Relaxed structures from a DFT study of these cases:
- a 2-atom Mo cluster on Si(111), with one H on each top Si atom
- a single Mo adatom on Si(111), with one H on each top Si atom
- a 3-atom Mo cluster on Si(111), with one H on each top Si atom

They can include metastable forms and reference structures, such as a clean host or a free molecule. Learned potentials proposed many of the starting structures, and made any amorphous part.

A slab (H18Mo3Si54), relaxed in r2SCAN+rVV10 with the first 27 atoms held:
75
Lattice="11.531 0 0 -5.7655 9.9861 0 0 0 28.5" pbc="T T F"
H 1.922 1.11 2
H 5.766 1.11 2
H 9.609 1.11 2
H 0 4.438 2
H 3.844 4.438 2
H 7.687 4.438 2
H -1.922 7.767 2
H 1.922 7.767 2
H 5.766 7.767 2
Si 1.922 1.11 3.496
Si 5.766 1.11 3.496
Si 9.609 1.11 3.496
Si 0 4.438 3.496
Si 3.844 4.438 3.496
Si 7.687 4.438 3.496
Si -1.922 7.767 3.496
Si 1.922 7.767 3.496
Si 5.766 7.767 3.496
Si 0 0 4.28
Si 3.844 0 4.28
Si 7.687 0 4.28
Si -1.922 3.329 4.28
Si 1.922 3.329 4.28
Si 5.766 3.329 4.28
Si -3.844 6.657 4.28
Si 0 6.657 4.28
Si 3.844 6.657 4.28
Si 7.687 0.001 6.639
Si 1.922 3.299 6.614
Si 5.776 3.343 6.627
Si 9.6 3.336 6.627
Si -0.04 6.67 6.629
Si 3.847 6.654 6.641
Si -5.753 9.972 6.625
Si -1.92 9.981 6.641
Si 7.673 6.678 6.663
Si 1.882 5.536 7.33
Si -0.016 2.207 7.371
Si 3.863 2.224 7.389
Si 7.684 2.223 7.43
Si -1.943 5.548 7.449
Si 3.849 8.88 7.418
Si 5.756 5.547 7.473
Si -3.839 8.903 7.498
Si 0.003 8.879 7.457
Si 0.048 2.211 9.698
Si 3.808 2.222 9.725
Si 1.893 5.48 9.658
Si 7.692 2.224 9.787
Si -1.924 5.547 9.815
Si 5.72 5.538 9.849
Si 0 8.873 9.834
Si 3.889 8.887 9.771
Si -3.83 8.971 9.888
Si 5.743 1.14 10.54
Si 9.642 1.137 10.521
Si 1.97 7.727 10.457
Si -0.063 4.341 10.641
Si 3.784 4.405 10.612
Si 7.67 4.441 10.566
Si -1.932 7.77 10.596
Si 5.787 7.777 10.585
Si 1.931 1.231 10.703
H 9.662 1.145 12.02
H 5.712 1.171 12.04
H 2.103 7.571 11.994
H 7.694 4.414 12.066
H -1.909 7.757 12.093
H 5.707 7.791 12.08
Mo 1.988 5.362 12.254
Mo 2.252 2.99 12.654
Mo 0.302 4.062 13.097
H 0.4 5.942 13.104
H 0.766 2.243 13.479
H 3.068 4.562 13.529

A slab (H18Mo3Si54), relaxed in r2SCAN+rVV10 with the first 27 atoms held:
75
Lattice="11.531 0 0 -5.7655 9.9861 0 0 0 28.5" pbc="T T F"
H 1.922 1.11 2
H 5.766 1.11 2
H 9.609 1.11 2
H 0 4.438 2
H 3.844 4.438 2
H 7.687 4.438 2
H -1.922 7.767 2
H 1.922 7.767 2
H 5.766 7.767 2
Si 1.922 1.11 3.496
Si 5.766 1.11 3.496
Si 9.609 1.11 3.496
Si 0 4.438 3.496
Si 3.844 4.438 3.496
Si 7.687 4.438 3.496
Si -1.922 7.767 3.496
Si 1.922 7.767 3.496
Si 5.766 7.767 3.496
Si 0 0 4.28
Si 3.844 0 4.28
Si 7.687 0 4.28
Si -1.922 3.329 4.28
Si 1.922 3.329 4.28
Si 5.766 3.329 4.28
Si -3.844 6.657 4.28
Si 0 6.657 4.28
Si 3.844 6.657 4.28
Si 3.858 0.015 6.632
Si 7.681 0.005 6.632
Si 1.923 3.329 6.639
Si 9.564 3.359 6.622
Si 3.847 6.64 6.628
Si -3.828 6.656 6.643
Si 0.003 6.657 6.638
Si 5.768 9.964 6.613
Si 5.744 3.325 6.654
Si -0.053 2.213 7.312
Si 7.673 2.22 7.443
Si 1.922 5.549 7.431
Si 5.775 5.554 7.439
Si -3.827 8.889 7.397
Si 0 8.877 7.438
Si 3.838 8.868 7.382
Si 3.823 2.214 7.488
Si -1.91 5.559 7.474
Si 0.058 2.299 9.611
Si 3.857 8.887 9.724
Si -3.822 8.96 9.743
Si 7.7 2.234 9.809
Si -1.846 5.536 9.847
Si 1.909 5.515 9.78
Si 5.787 5.524 9.806
Si 0.017 8.882 9.799
Si 3.803 2.198 9.87
Si 5.803 7.8 10.431
Si 1.947 7.752 10.53
Si 5.772 1.117 10.57
Si 3.841 4.447 10.572
Si 7.73 4.455 10.581
Si -1.932 7.791 10.551
Si 9.554 1.042 10.66
Si 1.837 1.139 10.685
Si 0.057 4.444 10.748
H -1.964 7.838 12.049
H 1.976 7.782 12.028
H 5.788 7.953 11.978
H 5.81 1.096 12.069
Mo -0.133 2.189 12.082
H 3.832 4.488 12.067
H 7.673 4.452 12.075
Mo -5.483 9.892 12.699
H 9.827 2.778 12.904
Mo 9.84 0.9 13.155
H 4.6 9.115 13.585
H 0.945 0.363 14.207

A slab (H18Mo3Si54), relaxed in r2SCAN+rVV10 with the first 27 atoms held:
75
Lattice="11.531 0 0 -5.7655 9.9861 0 0 0 28.5" pbc="T T F"
H 1.922 1.11 2
H 5.766 1.11 2
H 9.609 1.11 2
H 0 4.438 2
H 3.844 4.438 2
H 7.687 4.438 2
H -1.922 7.767 2
H 1.922 7.767 2
H 5.766 7.767 2
Si 1.922 1.11 3.496
Si 5.766 1.11 3.496
Si 9.609 1.11 3.496
Si 0 4.438 3.496
Si 3.844 4.438 3.496
Si 7.687 4.438 3.496
Si -1.922 7.767 3.496
Si 1.922 7.767 3.496
Si 5.766 7.767 3.496
Si 0 0 4.28
Si 3.844 0 4.28
Si 7.687 0 4.28
Si -1.922 3.329 4.28
Si 1.922 3.329 4.28
Si 5.766 3.329 4.28
Si -3.844 6.657 4.28
Si 0 6.657 4.28
Si 3.844 6.657 4.28
Si 3.854 0.013 6.636
Si 7.668 0.021 6.625
Si 1.933 3.34 6.635
Si 9.582 3.334 6.627
Si 3.841 6.639 6.631
Si 7.68 6.642 6.634
Si -0.004 6.66 6.644
Si -5.748 9.983 6.609
Si 5.748 3.334 6.666
Si -0.01 2.23 7.334
Si 3.834 8.881 7.311
Si -1.926 5.547 7.441
Si -3.826 8.867 7.382
Si 0 8.88 7.446
Si 3.822 2.216 7.49
Si 7.673 2.227 7.468
Si 1.911 5.556 7.462
Si 5.758 5.561 7.481
Si 3.874 8.922 9.622
Si -0.023 2.18 9.653
Si -3.843 8.877 9.718
Si 7.68 2.22 9.84
Si -1.935 5.536 9.806
Si 1.921 5.553 9.84
Si 0.009 8.896 9.814
Si 3.762 2.197 9.878
Si 5.742 5.612 9.863
Si -0.015 4.373 10.52
Si -1.932 7.773 10.541
Si 1.991 7.824 10.509
Si 1.807 1.042 10.611
Si 5.734 1.126 10.594
Si 9.62 1.1 10.571
Si 3.837 4.439 10.606
Si 7.662 4.455 10.588
Si 5.765 7.879 10.581
H -0.045 4.213 12.029
H -1.984 7.799 12.041
H 2.168 7.962 12.021
H 5.759 1.092 12.091
H 3.81 4.462 12.103
H 7.699 4.457 12.085
Mo 0.053 1.255 12.426
Mo 4.601 9.207 12.364
H 5.055 8.069 13.742
H 1.262 1.329 13.821
Mo -5.349 9.606 13.942
H 10.798 0.317 14.981

A slab (H18Mo3Si54), relaxed in r2SCAN+rVV10 with the first 27 atoms held:
75
Lattice="11.531 0 0 -5.7655 9.9861 0 0 0 28.5" pbc="T T F"
H 1.922 1.11 2
H 5.766 1.11 2
H 9.609 1.11 2
H 0 4.438 2
H 3.844 4.438 2
H 7.687 4.438 2
H -1.922 7.767 2
H 1.922 7.767 2
H 5.766 7.767 2
Si 1.922 1.11 3.496
Si 5.766 1.11 3.496
Si 9.609 1.11 3.496
Si 0 4.438 3.496
Si 3.844 4.438 3.496
Si 7.687 4.438 3.496
Si -1.922 7.767 3.496
Si 1.922 7.767 3.496
Si 5.766 7.767 3.496
Si 0 0 4.28
Si 3.844 0 4.28
Si 7.687 0 4.28
Si -1.922 3.329 4.28
Si 1.922 3.329 4.28
Si 5.766 3.329 4.28
Si -3.844 6.657 4.28
Si 0 6.657 4.28
Si 3.844 6.657 4.28
Si 7.691 -0.001 6.635
Si 1.924 3.292 6.606
Si 5.78 3.343 6.623
Si 9.604 3.333 6.622
Si -0.04 6.67 6.621
Si 3.847 6.65 6.637
Si -5.752 9.967 6.621
Si -1.917 9.98 6.637
Si 7.673 6.676 6.656
Si 1.881 5.529 7.31
Si -0.01 2.201 7.359
Si 3.87 2.221 7.376
Si 7.691 2.221 7.417
Si -1.94 5.546 7.431
Si 0.009 8.876 7.445
Si 3.851 8.874 7.409
Si 5.76 5.546 7.463
Si -3.835 8.897 7.486
Si 1.934 5.506 9.625
Si 0.072 2.218 9.682
Si 3.819 2.218 9.705
Si 7.707 2.222 9.77
Si -1.912 5.55 9.789
Si 5.736 5.536 9.835
Si 0.01 8.872 9.817
Si 3.901 8.895 9.759
Si -3.823 8.957 9.871
Si 1.984 7.735 10.441
Si 5.758 1.138 10.514
Si 9.665 1.144 10.501
Si 7.69 4.439 10.541
Si -0.049 4.351 10.612
Si 3.801 4.402 10.579
Si -1.918 7.766 10.573
Si 5.795 7.772 10.566
Si 1.948 1.214 10.669
H 9.687 1.147 11.999
H 5.726 1.167 12.014
H 7.72 4.412 12.04
H 2.121 7.547 11.976
H -1.893 7.745 12.069
H 5.72 7.784 12.062
Mo 1.959 5.34 12.184
Mo 2.268 2.981 12.592
Mo 0.301 4.022 13.063
H 0.385 5.904 13.067
H 0.806 2.215 13.45
H 3.054 4.56 13.481

A slab (H18Mo3Si54), relaxed in PBEsol with the first 27 atoms held:
75
Lattice="11.531 0 0 -5.7655 9.9861 0 0 0 28.5" pbc="T T F"
H 1.922 1.11 2
H 5.766 1.11 2
H 9.609 1.11 2
H 0 4.438 2
H 3.844 4.438 2
H 7.687 4.438 2
H -1.922 7.767 2
H 1.922 7.767 2
H 5.766 7.767 2
Si 1.922 1.11 3.496
Si 5.766 1.11 3.496
Si 9.609 1.11 3.496
Si 0 4.438 3.496
Si 3.844 4.438 3.496
Si 7.687 4.438 3.496
Si -1.922 7.767 3.496
Si 1.922 7.767 3.496
Si 5.766 7.767 3.496
Si 0 0 4.28
Si 3.844 0 4.28
Si 7.687 0 4.28
Si -1.922 3.329 4.28
Si 1.922 3.329 4.28
Si 5.766 3.329 4.28
Si -3.844 6.657 4.28
Si 0 6.657 4.28
Si 3.844 6.657 4.28
Si 7.692 -0.001 6.632
Si -1.924 3.332 6.621
Si 1.928 3.282 6.602
Si 5.785 3.344 6.62
Si -0.051 6.676 6.615
Si 3.846 6.651 6.636
Si -5.749 9.967 6.621
Si -1.914 9.977 6.635
Si 7.666 6.68 6.653
Si 1.869 5.526 7.279
Si -0.006 2.202 7.363
Si 3.877 2.22 7.37
Si 7.694 2.22 7.413
Si -1.948 5.547 7.418
Si 0.013 8.877 7.447
Si 3.853 8.875 7.403
Si 5.756 5.544 7.462
Si -3.832 8.898 7.487
Si 1.942 5.495 9.583
Si 0.105 2.214 9.689
Si 3.81 2.205 9.697
Si 7.716 2.222 9.764
Si 5.727 5.529 9.83
Si -1.914 5.552 9.771
Si 0.014 8.873 9.819
Si 3.909 8.897 9.75
Si -3.82 8.96 9.869
Si 1.99 7.725 10.418
Si 5.762 1.144 10.502
Si 9.68 1.151 10.492
Si 7.689 4.44 10.525
Si -0.08 4.338 10.635
Si 3.788 4.39 10.57
Si -1.916 7.763 10.561
Si 5.799 7.767 10.552
Si 1.964 1.201 10.704
H 9.7 1.146 12.002
H 5.731 1.173 12.014
H 7.725 4.415 12.034
H 2.157 7.498 11.971
Mo 1.912 5.366 12.085
H -1.889 7.733 12.068
H 5.715 7.782 12.059
Mo 2.282 3.064 12.528
H 0.343 5.934 12.95
Mo 0.307 4.056 13.064
H 0.857 2.28 13.442
H 2.936 4.524 13.538

A slab (H18Mo3Si54), relaxed in rev-vdW-DF2 with the first 27 atoms held:
75
Lattice="11.531 0 0 -5.7655 9.9861 0 0 0 28.5" pbc="T T F"
H 1.922 1.11 2
H 5.766 1.11 2
H 9.609 1.11 2
H 0 4.438 2
H 3.844 4.438 2
H 7.687 4.438 2
H -1.922 7.767 2
H 1.922 7.767 2
H 5.766 7.767 2
Si 1.922 1.11 3.496
Si 5.766 1.11 3.496
Si 9.609 1.11 3.496
Si 0 4.438 3.496
Si 3.844 4.438 3.496
Si 7.687 4.438 3.496
Si -1.922 7.767 3.496
Si 1.922 7.767 3.496
Si 5.766 7.767 3.496
Si 0 0 4.28
Si 3.844 0 4.28
Si 7.687 0 4.28
Si -1.922 3.329 4.28
Si 1.922 3.329 4.28
Si 5.766 3.329 4.28
Si -3.844 6.657 4.28
Si 0 6.657 4.28
Si 3.844 6.657 4.28
Si 7.691 -0.001 6.643
Si -1.926 3.335 6.631
Si 1.927 3.288 6.613
Si 5.785 3.346 6.63
Si 3.845 6.649 6.647
Si -0.043 6.671 6.631
Si -5.75 9.968 6.63
Si -1.916 9.976 6.645
Si 7.668 6.681 6.667
Si 1.876 5.523 7.327
Si -0.009 2.203 7.381
Si 3.876 2.22 7.383
Si 7.693 2.221 7.434
Si -1.945 5.549 7.444
Si 3.853 8.874 7.422
Si 5.757 5.545 7.485
Si -3.835 8.902 7.511
Si 0.011 8.875 7.465
Si 0.082 2.22 9.713
Si 3.82 2.212 9.716
Si 1.928 5.489 9.654
Si 7.712 2.223 9.795
Si -1.92 5.557 9.809
Si 0.011 8.872 9.845
Si 3.904 8.893 9.778
Si 5.728 5.535 9.866
Si -3.825 8.974 9.908
Si 5.761 1.141 10.541
Si 9.669 1.142 10.532
Si 1.987 7.729 10.466
Si 3.799 4.382 10.627
Si 7.686 4.441 10.572
Si -1.922 7.772 10.607
Si 5.797 7.774 10.6
Si 1.959 1.234 10.728
Si -0.086 4.341 10.671
H 9.684 1.134 12.041
H 2.135 7.542 12.01
H 5.724 1.173 12.052
H 7.721 4.414 12.081
H -1.891 7.743 12.113
H 5.71 7.788 12.105
Mo 1.944 5.318 12.206
Mo 2.279 3.014 12.647
Mo 0.288 4.021 13.132
H 0.355 5.913 13.058
H 0.821 2.221 13.517
H 3.003 4.567 13.619
